Relaxed structures: F-43m ZnTe(110) on Pnma Ca2Si(011)

3 cells of ZnTe(110) on 1 of Ca2Si(011), with [1-1-2] along [100]; the film is strained by +1.8% and −3.2% in the plane and +0.4% along its normal. The learned potential PET-MAD placed the film on the substrate, for up to three pairs of terminations. DFT then relaxed up to 6 Å on each side of the interface, with the rest of the substrate held and the rest of the film rigid, and the same atoms of each slab alone.

The interface (48 Ca, 24 Si, 27 Te and 27 Zn atoms), relaxed in r2SCAN+rVV10:
126
Lattice="7.5898 0 0 0 10.2027 0 0 0 57.6" pbc="T T F"
Ca 3.218 3.831 7.148
Ca 0.566 8.937 7.156
Ca 6.279 1.594 7.846
Ca 5.104 6.696 7.846
Si 1.706 1.427 8.097
Si 2.087 6.526 8.094
Si 5.488 4.102 9.224
Si 5.892 9.206 9.226
Ca 0.838 4.049 9.269
Ca 2.957 9.148 9.265
Ca 3.777 2.068 10.491
Ca 0.018 7.175 10.495
Ca 0.188 0.818 10.968
Ca 3.606 5.918 10.967
Ca 6.418 3.941 12.099
Ca 4.967 9.042 12.099
Si 1.874 3.711 12.221
Si 1.921 8.812 12.221
Si 5.669 1.395 13.459
Si 5.716 6.496 13.459
Ca 2.623 1.166 13.582
Ca 1.172 6.267 13.582
Ca 3.94 4.253 14.658
Ca 7.444 9.355 14.658
Ca 0.145 3.12 15.264
Ca 3.65 8.221 15.264
Ca 4.967 1.106 16.34
Ca 6.418 6.207 16.34
Si 1.921 0.877 16.463
Si 1.874 5.978 16.463
Si 5.669 3.662 17.7
Si 5.716 8.763 17.7
Ca 2.623 3.432 17.823
Ca 1.172 8.534 17.823
Ca 7.444 1.419 18.899
Ca 3.94 6.52 18.899
Ca 3.65 0.285 19.505
Ca 0.145 5.386 19.505
Ca 4.967 3.373 20.581
Ca 6.418 8.474 20.581
Si 1.921 3.143 20.704
Si 1.874 8.245 20.704
Si 5.716 0.827 21.942
Si 5.669 5.928 21.942
Ca 1.172 0.598 22.064
Ca 2.623 5.699 22.064
Ca 7.444 3.685 23.14
Ca 3.94 8.787 23.14
Ca 3.65 2.552 23.746
Ca 0.145 7.653 23.746
Ca 6.418 0.538 24.823
Ca 4.967 5.639 24.823
Si 1.874 0.309 24.945
Si 1.921 5.41 24.945
Si 5.716 3.094 26.183
Si 5.669 8.195 26.183
Ca 1.17 2.877 26.284
Ca 2.656 7.939 26.369
Ca 3.914 0.787 27.187
Ca 7.415 6.009 27.409
Ca 3.673 4.816 27.942
Ca 0.16 9.821 28.025
Ca 6.492 2.683 28.908
Si 1.943 2.565 29.2
Si 1.903 7.782 29.238
Ca 4.968 7.837 29.568
Si 5.864 5.2 29.852
Ca 2.981 0.123 30.433
Ca 1.278 5.176 30.615
Si 6.038 0.475 30.752
Zn 0.508 1.913 31.257
Ca 4.713 3.024 32.011
Zn 6.106 5.83 32.025
Ca 0.253 8.655 32.158
Zn 5.013 10.174 32.887
Te 4.542 7.601 33.003
Te 2.274 0.835 33.2
Te 0.012 4.002 33.203
Te 3.678 4.099 35.012
Te 1.017 7.442 35.062
Te 6.156 0.724 35.176
Zn 3.542 6.692 35.265
Zn 6.158 3.363 35.36
Zn 1.073 10.018 35.362
Zn 2.473 3.35 37.236
Zn 7.427 6.744 37.306
Te 4.903 7.504 37.345
Zn 4.895 10.095 37.34
Te 2.404 0.741 37.38
Te 7.529 4.137 37.407
Te 6.181 0.717 39.492
Zn 6.17 3.321 39.493
Te 3.651 4.118 39.492
Zn 3.641 6.722 39.493
Te 1.121 7.519 39.492
Zn 1.111 10.123 39.493
Te 2.386 0.717 41.653
Zn 2.376 3.321 41.654
Te 7.446 4.118 41.653
Zn 7.436 6.722 41.654
Te 4.916 7.519 41.653
Zn 4.906 10.123 41.654
Te 6.181 0.717 43.814
Zn 6.17 3.321 43.815
Te 3.651 4.118 43.814
Zn 3.641 6.722 43.815
Te 1.121 7.519 43.814
Zn 1.111 10.123 43.815
Zn 2.369 3.313 45.945
Zn 7.429 6.713 45.945
Zn 4.899 10.114 45.945
Te 2.376 0.705 45.988
Te 7.436 4.106 45.988
Te 4.906 7.507 45.988
Te 6.192 0.72 48.094
Te 3.662 4.121 48.094
Te 1.133 7.522 48.094
Zn 6.194 3.329 48.212
Zn 3.664 6.73 48.212
Zn 1.134 10.131 48.212
Zn 1.985 3.057 49.735
Zn 7.045 6.458 49.735
Zn 4.515 9.859 49.735
Te 2.258 0.621 50.482
Te 7.318 4.022 50.482
Te 4.788 7.423 50.482

The strained slab of F-43m ZnTe(110) alone (27 Te and 27 Zn atoms), relaxed in r2SCAN+rVV10:
54
Lattice="7.5898 0 0 0 10.2027 0 0 0 30.72" pbc="T T F"
Te 2.247 0.631 6.533
Te 7.309 4.032 6.533
Te 4.774 7.435 6.53
Zn 1.978 3.067 7.273
Zn 7.035 6.47 7.277
Zn 4.507 9.872 7.273
Zn 6.185 3.336 8.802
Zn 3.656 6.737 8.802
Zn 1.126 10.138 8.802
Te 6.183 0.726 8.92
Te 3.652 4.127 8.919
Te 1.123 7.527 8.921
Te 2.369 0.711 11.026
Te 7.429 4.11 11.025
Te 4.9 7.514 11.026
Zn 2.362 3.318 11.07
Zn 7.422 6.718 11.07
Zn 4.892 10.121 11.07
Te 6.18 0.721 13.2
Zn 6.17 3.325 13.2
Te 3.65 4.121 13.2
Zn 3.64 6.725 13.2
Te 1.12 7.522 13.2
Zn 1.11 10.126 13.2
Te 2.385 0.721 15.361
Zn 2.375 3.325 15.361
Te 7.445 4.121 15.361
Zn 7.434 6.725 15.361
Te 4.915 7.522 15.361
Zn 4.905 10.126 15.361
Te 6.18 0.721 17.522
Zn 6.17 3.325 17.522
Te 3.65 4.121 17.522
Zn 3.64 6.725 17.522
Te 1.12 7.522 17.522
Zn 1.11 10.126 17.522
Te 2.375 0.708 19.695
Zn 2.368 3.316 19.652
Te 7.435 4.109 19.695
Zn 7.428 6.716 19.652
Te 4.905 7.51 19.695
Zn 4.898 10.117 19.652
Te 6.191 0.723 21.802
Te 3.661 4.124 21.802
Te 1.131 7.525 21.802
Zn 6.193 3.332 21.92
Zn 3.663 6.733 21.92
Zn 1.133 10.134 21.92
Zn 1.984 3.06 23.442
Zn 7.044 6.461 23.442
Zn 4.514 9.862 23.442
Te 2.257 0.624 24.19
Te 7.317 4.025 24.19
Te 4.787 7.426 24.19
